Relaxed structures from a DFT study of an adlayer of NH on W(110)

They can include metastable forms and reference structures, such as a clean host or a free molecule. Learned potentials proposed many of the starting structures, and made any amorphous part.

A slab (HNW64), relaxed in rev-vdW-DF2 with the first 32 atoms held:
66
Lattice="10.9878 0 0 -3.6626 10.3594 0 0 0 22.5" pbc="T T F"
W 0 0 6
W 2.747 0 6
W 5.494 0 6
W 8.241 0 6
W -0.916 2.59 6
W 1.831 2.59 6
W 4.578 2.59 6
W 7.325 2.59 6
W -1.831 5.18 6
W 0.916 5.18 6
W 3.663 5.18 6
W 6.41 5.18 6
W -2.747 7.769 6
W 0 7.769 6
W 2.747 7.769 6
W 5.494 7.769 6
W 0.916 1.295 8.243
W 3.663 1.295 8.243
W 6.41 1.295 8.243
W 9.156 1.295 8.243
W 0 3.885 8.243
W 2.747 3.885 8.243
W 5.494 3.885 8.243
W 8.241 3.885 8.243
W -0.916 6.475 8.243
W 1.831 6.475 8.243
W 4.578 6.475 8.243
W 7.325 6.475 8.243
W -1.831 9.064 8.243
W 0.916 9.064 8.243
W 3.663 9.064 8.243
W 6.41 9.064 8.243
W 2.747 0 10.492
W 5.49 0.01 10.49
W 8.241 0 10.49
W 1.819 2.595 10.501
W 4.561 2.602 10.496
W 7.314 2.59 10.49
W 10.055 2.565 10.456
W -1.822 5.169 10.501
W 0.916 5.18 10.491
W 3.654 5.19 10.501
W 6.41 5.179 10.492
W -2.729 7.757 10.496
W 0.013 7.764 10.501
W 2.765 7.795 10.457
W 5.505 7.769 10.491
W -3.658 10.349 10.491
W 9.154 1.291 12.647
W 3.665 9.068 12.647
W 0.911 1.282 12.655
W 3.64 1.322 12.656
W 6.401 1.302 12.659
W -0.055 3.808 12.681
W 2.724 3.901 12.703
W 5.461 3.897 12.656
W 8.231 3.876 12.655
W -0.892 6.458 12.703
W 4.589 6.484 12.655
W 7.358 6.463 12.656
W 1.886 6.552 12.681
W -1.809 9.037 12.656
W 0.921 9.076 12.655
W 6.419 9.058 12.659
N 0.914 5.181 13.886
H 0.914 5.181 14.913

A slab (HNW64), relaxed in rev-vdW-DF2 with the first 32 atoms held:
66
Lattice="10.9878 0 0 -3.6626 10.3594 0 0 0 22.5" pbc="T T F"
W 0 0 6
W 2.747 0 6
W 5.494 0 6
W 8.241 0 6
W -0.916 2.59 6
W 1.831 2.59 6
W 4.578 2.59 6
W 7.325 2.59 6
W -1.831 5.18 6
W 0.916 5.18 6
W 3.663 5.18 6
W 6.41 5.18 6
W -2.747 7.769 6
W 0 7.769 6
W 2.747 7.769 6
W 5.494 7.769 6
W 0.916 1.295 8.243
W 3.663 1.295 8.243
W 6.41 1.295 8.243
W 9.156 1.295 8.243
W 0 3.885 8.243
W 2.747 3.885 8.243
W 5.494 3.885 8.243
W 8.241 3.885 8.243
W -0.916 6.475 8.243
W 1.831 6.475 8.243
W 4.578 6.475 8.243
W 7.325 6.475 8.243
W -1.831 9.064 8.243
W 0.916 9.064 8.243
W 3.663 9.064 8.243
W 6.41 9.064 8.243
W 5.496 -0.001 10.49
W 8.242 -0.001 10.491
W 1.825 2.589 10.496
W 4.576 2.592 10.488
W 7.325 2.588 10.489
W 10.073 2.575 10.472
W -1.825 5.173 10.497
W 0.914 5.181 10.506
W 3.661 5.186 10.496
W 6.412 5.181 10.487
W -2.745 7.768 10.483
W 0.008 7.767 10.497
W 2.762 7.774 10.471
W 5.498 7.768 10.489
W -3.66 10.356 10.489
W -0.916 10.357 10.486
W 9.172 1.298 12.649
W 8.237 3.881 12.645
W 3.665 9.048 12.649
W 0.92 9.068 12.643
W 0.916 1.308 12.661
W 3.662 1.289 12.657
W 6.421 1.287 12.654
W 2.817 3.835 12.661
W 0.005 3.863 12.708
W 5.501 3.887 12.657
W -0.956 6.503 12.693
W 1.852 6.477 12.708
W 4.566 6.469 12.66
W 7.336 6.467 12.654
W -1.821 9.057 12.653
W 6.416 9.061 12.656
N 0.435 5.519 13.938
H 0.477 5.49 14.962

A slab (H4N4W64), relaxed in rev-vdW-DF2 with the first 32 atoms held:
72
Lattice="10.9878 0 0 -3.6626 10.3594 0 0 0 22.5" pbc="T T F"
W 0 0 6
W 2.747 0 6
W 5.494 0 6
W 8.241 0 6
W -0.916 2.59 6
W 1.831 2.59 6
W 4.578 2.59 6
W 7.325 2.59 6
W -1.831 5.18 6
W 0.916 5.18 6
W 3.663 5.18 6
W 6.41 5.18 6
W -2.747 7.769 6
W 0 7.769 6
W 2.747 7.769 6
W 5.494 7.769 6
W 0.916 1.295 8.243
W 3.663 1.295 8.243
W 6.41 1.295 8.243
W 9.156 1.295 8.243
W 0 3.885 8.243
W 2.747 3.885 8.243
W 5.494 3.885 8.243
W 8.241 3.885 8.243
W -0.916 6.475 8.243
W 1.831 6.475 8.243
W 4.578 6.475 8.243
W 7.325 6.475 8.243
W -1.831 9.064 8.243
W 0.916 9.064 8.243
W 3.663 9.064 8.243
W 6.41 9.064 8.243
W 6.412 5.177 10.435
W 2.744 -0.001 10.451
W 5.5 0.004 10.526
W 8.233 0.01 10.484
W 1.829 2.589 10.491
W 4.59 2.587 10.504
W 7.321 2.602 10.477
W 10.065 2.589 10.485
W 0.898 5.185 10.473
W 3.662 5.181 10.498
W 9.144 5.188 10.501
W -0.009 7.77 10.499
W 2.741 7.776 10.523
W 5.498 7.772 10.5
W 8.235 7.771 10.499
W 7.324 10.357 10.493
W 9.142 1.284 12.635
W -0.006 3.917 12.647
W 2.675 3.93 12.637
W 8.224 3.887 12.637
W 0.899 1.318 12.653
W 3.562 1.31 12.691
W 5.517 3.896 12.697
W 4.639 6.397 12.659
W 7.295 6.439 12.697
W -0.839 6.482 12.669
W 1.829 6.492 12.732
W -1.822 9.123 12.704
W 0.825 9.149 12.708
W 6.389 9.108 12.68
W 6.414 1.271 12.762
W 3.715 9.021 12.765
N 4.911 2.317 13.93
N 7.829 8.046 13.916
N 3.296 7.315 13.953
N 2.317 9.958 13.97
H 4.819 2.378 14.95
H 7.884 8.011 14.939
H 3.236 7.358 14.975
H 2.21 10.004 14.989

A slab (H4N4W64), relaxed in rev-vdW-DF2 with the first 32 atoms held:
72
Lattice="10.9878 0 0 -3.6626 10.3594 0 0 0 22.5" pbc="T T F"
W 0 0 6
W 2.747 0 6
W 5.494 0 6
W 8.241 0 6
W -0.916 2.59 6
W 1.831 2.59 6
W 4.578 2.59 6
W 7.325 2.59 6
W -1.831 5.18 6
W 0.916 5.18 6
W 3.663 5.18 6
W 6.41 5.18 6
W -2.747 7.769 6
W 0 7.769 6
W 2.747 7.769 6
W 5.494 7.769 6
W 0.916 1.295 8.243
W 3.663 1.295 8.243
W 6.41 1.295 8.243
W 9.156 1.295 8.243
W 0 3.885 8.243
W 2.747 3.885 8.243
W 5.494 3.885 8.243
W 8.241 3.885 8.243
W -0.916 6.475 8.243
W 1.831 6.475 8.243
W 4.578 6.475 8.243
W 7.325 6.475 8.243
W -1.831 9.064 8.243
W 0.916 9.064 8.243
W 3.663 9.064 8.243
W 6.41 9.064 8.243
W 2.733 0.009 10.448
W 6.402 5.185 10.439
W 5.496 0.008 10.526
W 8.231 0.01 10.483
W 1.825 2.592 10.492
W 4.589 2.592 10.503
W 7.319 2.604 10.478
W 10.066 2.59 10.485
W 0.898 5.185 10.471
W 3.658 5.185 10.498
W 9.145 5.188 10.498
W -0.013 7.769 10.498
W 2.736 7.775 10.524
W 5.492 7.769 10.501
W 8.239 7.768 10.496
W -3.662 10.358 10.496
W 9.133 1.284 12.635
W -0.014 3.924 12.644
W 2.66 3.94 12.642
W 8.22 3.873 12.624
W 0.893 1.306 12.676
W 3.543 1.323 12.688
W 5.5 3.911 12.698
W 4.642 6.42 12.681
W 7.295 6.443 12.694
W -0.881 6.49 12.692
W 1.823 6.494 12.73
W -1.825 9.132 12.705
W 6.349 9.11 12.657
W 0.826 9.165 12.692
W 6.4 1.284 12.761
W 3.707 9.032 12.77
N 4.903 2.323 13.927
N -2.36 7.512 13.911
N 3.274 7.334 13.96
N 2.306 9.973 13.966
H 4.812 2.381 14.947
H -2.404 7.545 14.934
H 3.213 7.389 14.981
H 2.184 10.013 14.983

A slab (H4N4W64), relaxed in rev-vdW-DF2 with the first 32 atoms held:
72
Lattice="10.9878 0 0 -3.6626 10.3594 0 0 0 22.5" pbc="T T F"
W 0 0 6
W 2.747 0 6
W 5.494 0 6
W 8.241 0 6
W -0.916 2.59 6
W 1.831 2.59 6
W 4.578 2.59 6
W 7.325 2.59 6
W -1.831 5.18 6
W 0.916 5.18 6
W 3.663 5.18 6
W 6.41 5.18 6
W -2.747 7.769 6
W 0 7.769 6
W 2.747 7.769 6
W 5.494 7.769 6
W 0.916 1.295 8.243
W 3.663 1.295 8.243
W 6.41 1.295 8.243
W 9.156 1.295 8.243
W 0 3.885 8.243
W 2.747 3.885 8.243
W 5.494 3.885 8.243
W 8.241 3.885 8.243
W -0.916 6.475 8.243
W 1.831 6.475 8.243
W 4.578 6.475 8.243
W 7.325 6.475 8.243
W -1.831 9.064 8.243
W 0.916 9.064 8.243
W 3.663 9.064 8.243
W 6.41 9.064 8.243
W 6.424 5.17 10.448
W -0.907 10.354 10.439
W -0.909 2.59 10.486
W 1.838 2.575 10.478
W 4.568 2.587 10.503
W 7.332 2.588 10.492
W -1.832 5.181 10.496
W 0.925 5.17 10.483
W 3.661 5.172 10.526
W -2.745 7.771 10.496
W 0.002 7.77 10.5
W 2.758 7.764 10.524
W 5.508 7.769 10.498
W -3.651 10.35 10.498
W 1.837 10.354 10.498
W 4.597 10.353 10.472
W 6.497 1.239 12.642
W 0.937 1.306 12.624
W 9.171 1.255 12.644
W 0.024 3.895 12.635
W 3.658 1.269 12.698
W 5.614 3.856 12.688
W 8.264 3.873 12.676
W -0.855 6.429 12.658
W 4.669 6.374 12.692
W 7.32 6.406 12.704
W 3.672 9.044 12.73
W 6.376 9.048 12.693
W -1.801 9.097 12.693
W 0.852 9.12 12.681
W 2.757 3.895 12.761
W 1.788 6.507 12.771
N 4.253 2.857 13.928
N 7.86 8.023 13.911
N 3.188 5.566 13.966
N 2.219 8.205 13.959
H 4.343 2.8 14.948
H 7.904 7.992 14.934
H 3.308 5.525 14.984
H 2.28 8.15 14.98

A slab (H6N6W64), relaxed in rev-vdW-DF2 with the first 32 atoms held:
76
Lattice="10.9878 0 0 -3.6626 10.3594 0 0 0 22.5" pbc="T T F"
W 0 0 6
W 2.747 0 6
W 5.494 0 6
W 8.241 0 6
W -0.916 2.59 6
W 1.831 2.59 6
W 4.578 2.59 6
W 7.325 2.59 6
W -1.831 5.18 6
W 0.916 5.18 6
W 3.663 5.18 6
W 6.41 5.18 6
W -2.747 7.769 6
W 0 7.769 6
W 2.747 7.769 6
W 5.494 7.769 6
W 0.916 1.295 8.243
W 3.663 1.295 8.243
W 6.41 1.295 8.243
W 9.156 1.295 8.243
W 0 3.885 8.243
W 2.747 3.885 8.243
W 5.494 3.885 8.243
W 8.241 3.885 8.243
W -0.916 6.475 8.243
W 1.831 6.475 8.243
W 4.578 6.475 8.243
W 7.325 6.475 8.243
W -1.831 9.064 8.243
W 0.916 9.064 8.243
W 3.663 9.064 8.243
W 6.41 9.064 8.243
W 2.75 0.008 10.459
W -0.909 2.586 10.503
W 1.841 2.579 10.508
W 4.584 2.579 10.528
W 7.331 2.586 10.49
W -1.822 5.191 10.457
W 0.925 5.178 10.505
W 3.684 5.164 10.502
W 6.416 5.159 10.463
W 2.771 7.745 10.505
W -2.747 7.779 10.501
W -0.007 7.778 10.481
W 5.522 7.754 10.514
W -3.642 10.348 10.467
W 1.829 10.338 10.452
W 4.598 10.342 10.504
W 9.228 1.228 12.648
W 0.947 9.064 12.641
W 3.769 1.24 12.701
W 6.48 1.176 12.683
W 0.943 1.307 12.701
W -0.049 3.942 12.673
W 8.3 3.876 12.702
W 7.353 6.333 12.665
W -0.877 6.454 12.664
W 1.763 6.524 12.684
W -1.768 9.137 12.695
W 3.638 9.066 12.676
W 5.583 3.827 12.754
W 2.781 3.91 12.783
W 4.635 6.37 12.756
W 6.438 9.043 12.751
N 7.101 2.712 13.94
N 1.245 2.974 13.946
N 7.983 7.92 13.881
N 4.136 2.886 13.971
N 3.065 5.642 14
N 4.947 8.122 13.951
H 8.045 7.874 14.904
H 7.171 2.662 14.961
H 4.232 2.807 14.989
H 1.278 2.924 14.969
H 3.072 5.66 15.026
H 4.977 8.092 14.975

A slab (H6N6W64), relaxed in rev-vdW-DF2 with the first 32 atoms held:
76
Lattice="10.9878 0 0 -3.6626 10.3594 0 0 0 22.5" pbc="T T F"
W 0 0 6
W 2.747 0 6
W 5.494 0 6
W 8.241 0 6
W -0.916 2.59 6
W 1.831 2.59 6
W 4.578 2.59 6
W 7.325 2.59 6
W -1.831 5.18 6
W 0.916 5.18 6
W 3.663 5.18 6
W 6.41 5.18 6
W -2.747 7.769 6
W 0 7.769 6
W 2.747 7.769 6
W 5.494 7.769 6
W 0.916 1.295 8.243
W 3.663 1.295 8.243
W 6.41 1.295 8.243
W 9.156 1.295 8.243
W 0 3.885 8.243
W 2.747 3.885 8.243
W 5.494 3.885 8.243
W 8.241 3.885 8.243
W -0.916 6.475 8.243
W 1.831 6.475 8.243
W 4.578 6.475 8.243
W 7.325 6.475 8.243
W -1.831 9.064 8.243
W 0.916 9.064 8.243
W 3.663 9.064 8.243
W 6.41 9.064 8.243
W 6.421 5.175 10.435
W -0.905 10.354 10.435
W -0.898 2.581 10.524
W 1.844 2.582 10.477
W 4.57 2.591 10.493
W 7.336 2.586 10.495
W -1.821 5.177 10.496
W 0.939 5.164 10.474
W 3.665 5.171 10.526
W 0.011 7.766 10.494
W 2.764 7.761 10.524
W 5.506 7.762 10.477
W 8.233 7.771 10.493
W 4.601 10.344 10.474
W 1.841 10.357 10.496
W 7.327 10.35 10.526
W 6.478 1.246 12.634
W -0.845 6.425 12.633
W 1.027 1.221 12.684
W 3.662 1.239 12.703
W 0.032 3.875 12.716
W 5.601 3.866 12.682
W 8.207 3.922 12.679
W 4.689 6.4 12.684
W 7.326 6.42 12.703
W -1.725 9.043 12.682
W 0.88 9.1 12.678
W 3.693 9.056 12.715
W 9.125 1.29 12.758
W 2.744 3.852 12.762
W 1.802 6.469 12.758
W 6.404 9.034 12.763
N 10.54 0.357 13.943
N 4.303 2.803 13.924
N 9.57 2.991 13.934
N 3.215 5.535 13.944
N 7.961 7.986 13.924
N 2.245 8.172 13.933
H 4.385 2.737 14.943
H 8.049 7.917 14.943
H 10.664 0.306 14.96
H 9.661 2.922 14.951
H 3.338 5.484 14.961
H 2.336 8.101 14.951

A slab (H8N8W64), relaxed in rev-vdW-DF2 with the first 32 atoms held:
80
Lattice="10.9878 0 0 -3.6626 10.3594 0 0 0 22.5" pbc="T T F"
W 0 0 6
W 2.747 0 6
W 5.494 0 6
W 8.241 0 6
W -0.916 2.59 6
W 1.831 2.59 6
W 4.578 2.59 6
W 7.325 2.59 6
W -1.831 5.18 6
W 0.916 5.18 6
W 3.663 5.18 6
W 6.41 5.18 6
W -2.747 7.769 6
W 0 7.769 6
W 2.747 7.769 6
W 5.494 7.769 6
W 0.916 1.295 8.243
W 3.663 1.295 8.243
W 6.41 1.295 8.243
W 9.156 1.295 8.243
W 0 3.885 8.243
W 2.747 3.885 8.243
W 5.494 3.885 8.243
W 8.241 3.885 8.243
W -0.916 6.475 8.243
W 1.831 6.475 8.243
W 4.578 6.475 8.243
W 7.325 6.475 8.243
W -1.831 9.064 8.243
W 0.916 9.064 8.243
W 3.663 9.064 8.243
W 6.41 9.064 8.243
W 6.422 5.178 10.427
W -0.912 10.354 10.426
W -0.893 2.565 10.515
W 1.846 2.579 10.475
W 4.578 2.586 10.482
W 7.337 2.575 10.493
W -1.805 5.163 10.494
W 0.942 5.158 10.507
W 3.675 5.169 10.523
W 0.023 7.762 10.492
W 2.779 7.758 10.529
W 5.5 7.768 10.503
W 8.236 7.777 10.483
W 4.602 10.341 10.491
W -3.656 10.357 10.507
W 1.844 10.358 10.497
W 1.007 1.23 12.684
W 3.654 1.21 12.682
W 6.452 1.261 12.661
W 5.648 3.89 12.664
W 8.245 3.913 12.663
W 4.721 6.402 12.74
W 7.395 6.379 12.669
W -0.909 6.478 12.664
W -1.744 9.024 12.667
W 0.862 9.08 12.661
W 9.138 1.306 12.751
W 2.852 3.818 12.755
W 0.12 3.857 12.762
W 1.839 6.439 12.794
W 6.426 9.007 12.794
W 3.62 9.071 12.76
N 4.466 2.699 13.893
N 7.968 7.947 13.933
N 10.528 0.373 13.961
N 9.556 3.017 13.95
N 3.231 5.478 13.983
N 0.326 5.561 14.017
N 4.957 8.111 14.012
N 2.132 8.173 13.973
H 4.52 2.659 14.915
H 8.068 7.869 14.949
H 10.629 0.365 14.981
H 9.6 2.962 14.972
H 3.306 5.436 15.005
H 0.303 5.561 15.043
H 4.966 8.04 15.035
H 2.192 8.156 14.996

A slab (H8N8W64), relaxed in rev-vdW-DF2 with the first 32 atoms held:
80
Lattice="10.9878 0 0 -3.6626 10.3594 0 0 0 22.5" pbc="T T F"
W 0 0 6
W 2.747 0 6
W 5.494 0 6
W 8.241 0 6
W -0.916 2.59 6
W 1.831 2.59 6
W 4.578 2.59 6
W 7.325 2.59 6
W -1.831 5.18 6
W 0.916 5.18 6
W 3.663 5.18 6
W 6.41 5.18 6
W -2.747 7.769 6
W 0 7.769 6
W 2.747 7.769 6
W 5.494 7.769 6
W 0.916 1.295 8.243
W 3.663 1.295 8.243
W 6.41 1.295 8.243
W 9.156 1.295 8.243
W 0 3.885 8.243
W 2.747 3.885 8.243
W 5.494 3.885 8.243
W 8.241 3.885 8.243
W -0.916 6.475 8.243
W 1.831 6.475 8.243
W 4.578 6.475 8.243
W 7.325 6.475 8.243
W -1.831 9.064 8.243
W 0.916 9.064 8.243
W 3.663 9.064 8.243
W 6.41 9.064 8.243
W 6.419 5.176 10.424
W -0.906 10.356 10.424
W -0.889 2.575 10.498
W 1.839 2.584 10.48
W 4.575 2.59 10.477
W 7.348 2.579 10.501
W -1.809 5.17 10.503
W 0.937 5.162 10.512
W 3.665 5.175 10.531
W 0.023 7.758 10.501
W 2.773 7.755 10.498
W 5.502 7.763 10.48
W 8.238 7.77 10.478
W 1.853 10.349 10.503
W 4.599 10.342 10.512
W -3.659 10.355 10.531
W 1.016 1.246 12.689
W 3.667 1.206 12.684
W 6.386 1.311 12.666
W 5.632 3.872 12.667
W 8.23 3.905 12.657
W 4.68 6.429 12.689
W 7.331 6.387 12.685
W -0.937 6.49 12.666
W -1.694 9.051 12.667
W 0.904 9.084 12.657
W 9.165 1.272 12.801
W 0.082 3.837 12.77
W 2.832 3.792 12.755
W 1.842 6.452 12.801
W 3.744 9.017 12.77
W 6.494 8.971 12.755
N 4.412 2.722 13.915
N 8.072 7.904 13.917
N 10.586 0.301 13.955
N 7.647 0.381 13.999
N 9.524 3.014 13.981
N 3.263 5.48 13.955
N 0.323 5.56 14
N 2.199 8.193 13.981
H 4.466 2.675 14.937
H 8.127 7.857 14.938
H 10.718 0.242 14.971
H 7.648 0.361 15.025
H 9.553 3.001 15.006
H 3.395 5.42 14.971
H 0.323 5.54 15.025
H 2.228 8.18 15.006

A slab (H8N8W64), relaxed in rev-vdW-DF2 with the first 32 atoms held:
80
Lattice="10.9878 0 0 -3.6626 10.3594 0 0 0 22.5" pbc="T T F"
W 0 0 6
W 2.747 0 6
W 5.494 0 6
W 8.241 0 6
W -0.916 2.59 6
W 1.831 2.59 6
W 4.578 2.59 6
W 7.325 2.59 6
W -1.831 5.18 6
W 0.916 5.18 6
W 3.663 5.18 6
W 6.41 5.18 6
W -2.747 7.769 6
W 0 7.769 6
W 2.747 7.769 6
W 5.494 7.769 6
W 0.916 1.295 8.243
W 3.663 1.295 8.243
W 6.41 1.295 8.243
W 9.156 1.295 8.243
W 0 3.885 8.243
W 2.747 3.885 8.243
W 5.494 3.885 8.243
W 8.241 3.885 8.243
W -0.916 6.475 8.243
W 1.831 6.475 8.243
W 4.578 6.475 8.243
W 7.325 6.475 8.243
W -1.831 9.064 8.243
W 0.916 9.064 8.243
W 3.663 9.064 8.243
W 6.41 9.064 8.243
W 0.931 5.181 10.433
W 1.833 2.587 10.492
W 4.601 2.57 10.538
W 7.346 2.579 10.521
W 10.069 2.591 10.49
W -1.804 5.162 10.465
W 3.682 5.162 10.476
W 6.447 5.152 10.48
W -2.738 7.764 10.526
W 0.001 7.767 10.496
W 2.747 7.764 10.511
W 5.507 7.755 10.513
W 4.583 10.339 10.454
W -3.653 10.354 10.479
W -0.904 10.35 10.479
W 1.832 10.355 10.496
W 0.943 1.252 12.641
W 6.511 1.161 12.744
W 9.187 1.158 12.673
W 0.069 3.927 12.689
W 2.714 3.948 12.657
W -0.781 6.424 12.673
W 1.932 6.433 12.682
W 4.725 6.397 12.687
W 7.455 6.367 12.701
W 3.686 9.022 12.733
W 6.384 9.038 12.749
W -1.864 9.094 12.749
W 3.607 1.334 12.756
W 8.282 3.842 12.766
W 5.507 3.883 12.755
W 0.918 9.095 12.783
N 9.87 2.707 13.895
N 4.004 3.026 13.947
N 7.75 8.032 13.934
N 4.948 0.409 14.014
N 6.859 2.903 13.982
N 5.013 8.018 13.964
N -0.526 8.089 13.953
N 2.278 8.053 13.95
H 9.95 2.652 14.915
H 7.889 7.941 14.945
H 5.008 0.416 15.038
H 6.91 2.826 15.002
H 4.083 2.967 14.965
H -0.449 8.003 14.971
H 2.432 7.976 14.96
H 5.121 7.952 14.98

A slab (H8N8W64), relaxed in rev-vdW-DF2 with the first 32 atoms held:
80
Lattice="10.9878 0 0 -3.6626 10.3594 0 0 0 22.5" pbc="T T F"
W 0 0 6
W 2.747 0 6
W 5.494 0 6
W 8.241 0 6
W -0.916 2.59 6
W 1.831 2.59 6
W 4.578 2.59 6
W 7.325 2.59 6
W -1.831 5.18 6
W 0.916 5.18 6
W 3.663 5.18 6
W 6.41 5.18 6
W -2.747 7.769 6
W 0 7.769 6
W 2.747 7.769 6
W 5.494 7.769 6
W 0.916 1.295 8.243
W 3.663 1.295 8.243
W 6.41 1.295 8.243
W 9.156 1.295 8.243
W 0 3.885 8.243
W 2.747 3.885 8.243
W 5.494 3.885 8.243
W 8.241 3.885 8.243
W -0.916 6.475 8.243
W 1.831 6.475 8.243
W 4.578 6.475 8.243
W 7.325 6.475 8.243
W -1.831 9.064 8.243
W 0.916 9.064 8.243
W 3.663 9.064 8.243
W 6.41 9.064 8.243
W 6.422 5.171 10.426
W -0.908 10.354 10.415
W 0.008 -0.001 10.492
W -0.895 2.575 10.488
W 1.835 2.582 10.492
W 4.572 2.585 10.475
W 7.35 2.568 10.501
W -1.802 5.164 10.501
W 0.939 5.163 10.512
W 3.667 5.171 10.522
W -2.744 7.777 10.476
W 0.017 7.764 10.501
W 2.773 7.751 10.516
W 5.503 7.768 10.522
W 1.843 10.345 10.501
W 4.601 10.343 10.512
W 0.991 1.241 12.62
W 3.665 1.234 12.673
W 6.382 1.298 12.668
W 5.651 3.875 12.665
W 8.259 3.872 12.662
W 7.387 6.331 12.665
W 4.703 6.386 12.741
W -0.927 6.499 12.668
W -1.773 9.081 12.674
W 0.87 9.096 12.656
W 9.214 1.21 12.769
W 2.86 3.843 12.761
W 0.099 3.858 12.769
W 1.84 6.478 12.811
W 6.486 8.972 12.761
W 3.662 9.055 12.81
N 4.421 2.742 13.912
N 8.041 7.87 13.913
N 7.673 0.434 14.007
N 9.571 2.944 13.966
N 3.219 5.503 14.003
N 0.318 5.57 14.007
N 5.041 8.081 14.002
N 2.13 8.206 14.006
H 4.48 2.698 14.934
H 8.102 7.829 14.934
H 7.689 0.437 15.033
H 9.599 2.925 14.99
H 3.3 5.469 15.025
H 0.321 5.554 15.033
H 5.1 8.015 15.024
H 2.144 8.195 15.03

A slab (H10N10W64), relaxed in rev-vdW-DF2 with the first 32 atoms held:
84
Lattice="10.9878 0 0 -3.6626 10.3594 0 0 0 22.5" pbc="T T F"
W 0 0 6
W 2.747 0 6
W 5.494 0 6
W 8.241 0 6
W -0.916 2.59 6
W 1.831 2.59 6
W 4.578 2.59 6
W 7.325 2.59 6
W -1.831 5.18 6
W 0.916 5.18 6
W 3.663 5.18 6
W 6.41 5.18 6
W -2.747 7.769 6
W 0 7.769 6
W 2.747 7.769 6
W 5.494 7.769 6
W 0.916 1.295 8.243
W 3.663 1.295 8.243
W 6.41 1.295 8.243
W 9.156 1.295 8.243
W 0 3.885 8.243
W 2.747 3.885 8.243
W 5.494 3.885 8.243
W 8.241 3.885 8.243
W -0.916 6.475 8.243
W 1.831 6.475 8.243
W 4.578 6.475 8.243
W 7.325 6.475 8.243
W -1.831 9.064 8.243
W 0.916 9.064 8.243
W 3.663 9.064 8.243
W 6.41 9.064 8.243
W 6.417 5.175 10.419
W -0.908 10.354 10.419
W -0.883 2.567 10.517
W 1.838 2.587 10.509
W 4.577 2.591 10.47
W 7.35 2.571 10.492
W -1.805 5.162 10.492
W 0.945 5.159 10.528
W 3.668 5.174 10.509
W 2.779 7.747 10.517
W -2.748 7.77 10.47
W 0.025 7.751 10.492
W 5.501 7.766 10.509
W 1.857 10.342 10.492
W 4.607 10.339 10.528
W -3.657 10.354 10.509
W 8.234 3.89 12.65
W 0.909 9.069 12.65
W 1.037 1.209 12.738
W 3.721 1.169 12.656
W 6.392 1.307 12.667
W 5.633 3.872 12.656
W 7.384 6.348 12.656
W 4.699 6.389 12.738
W -0.933 6.487 12.667
W -1.693 9.051 12.656
W 9.178 1.264 12.81
W 2.876 3.793 12.799
W 0.037 3.874 12.81
W 1.853 6.443 12.81
W 6.539 8.973 12.799
W 3.699 9.054 12.81
N 4.47 2.666 13.91
N 8.132 7.846 13.91
N 10.566 0.313 14.015
N 7.644 0.422 14.021
N 1.396 2.883 14.015
N 9.482 3.007 13.997
N 3.241 5.492 14.015
N 0.319 5.602 14.021
N 5.058 8.063 14.015
N 2.157 8.187 13.996
H 4.551 2.609 14.929
H 8.213 7.789 14.93
H 10.644 0.298 15.038
H 7.657 0.413 15.047
H 1.435 2.815 15.038
H 9.505 2.99 15.021
H 3.319 5.478 15.038
H 0.332 5.592 15.047
H 5.098 7.995 15.038
H 2.18 8.17 15.021

A slab (H10N10W64), relaxed in rev-vdW-DF2 with the first 32 atoms held:
84
Lattice="10.9878 0 0 -3.6626 10.3594 0 0 0 22.5" pbc="T T F"
W 0 0 6
W 2.747 0 6
W 5.494 0 6
W 8.241 0 6
W -0.916 2.59 6
W 1.831 2.59 6
W 4.578 2.59 6
W 7.325 2.59 6
W -1.831 5.18 6
W 0.916 5.18 6
W 3.663 5.18 6
W 6.41 5.18 6
W -2.747 7.769 6
W 0 7.769 6
W 2.747 7.769 6
W 5.494 7.769 6
W 0.916 1.295 8.243
W 3.663 1.295 8.243
W 6.41 1.295 8.243
W 9.156 1.295 8.243
W 0 3.885 8.243
W 2.747 3.885 8.243
W 5.494 3.885 8.243
W 8.241 3.885 8.243
W -0.916 6.475 8.243
W 1.831 6.475 8.243
W 4.578 6.475 8.243
W 7.325 6.475 8.243
W -1.831 9.064 8.243
W 0.916 9.064 8.243
W 3.663 9.064 8.243
W 6.41 9.064 8.243
W 2.755 0.001 10.433
W 6.413 5.176 10.411
W -0.879 2.564 10.52
W 1.841 2.586 10.518
W 4.593 2.601 10.459
W 7.354 2.579 10.495
W -1.814 5.164 10.502
W 0.937 5.159 10.527
W 3.667 5.182 10.52
W 0.019 7.747 10.493
W 2.775 7.753 10.503
W 5.504 7.761 10.481
W 8.234 7.751 10.455
W -3.65 10.34 10.537
W 1.867 10.347 10.491
W 4.61 10.339 10.515
W 0.968 9.04 12.645
W 3.764 1.172 12.673
W 6.41 1.29 12.665
W 5.595 3.831 12.652
W 8.202 3.909 12.65
W 4.659 6.386 12.689
W 7.317 6.404 12.662
W -0.953 6.508 12.676
W -1.658 9.052 12.659
W 1.034 1.259 12.814
W 9.188 1.291 12.808
W 2.833 3.756 12.803
W 0.015 3.885 12.824
W 1.831 6.426 12.809
W 3.78 9.01 12.769
W 6.536 9.013 12.762
N 8.114 7.867 13.913
N 2.443 0.241 14.024
N 10.526 0.306 14.02
N 7.666 0.374 13.996
N 4.392 2.732 13.955
N 9.45 3.026 14.005
N 3.246 5.494 13.988
N 0.299 5.616 14.031
N 2.236 8.173 13.982
N 1.35 2.936 14.075
H 8.14 7.855 14.937
H 2.501 0.211 15.047
H 10.595 0.265 15.043
H 7.688 0.355 15.021
H 4.445 2.674 14.976
H 9.471 3.01 15.03
H 3.338 5.461 15.009
H 2.254 8.164 15.007
H 1.377 2.909 15.101
H 0.321 5.59 15.057
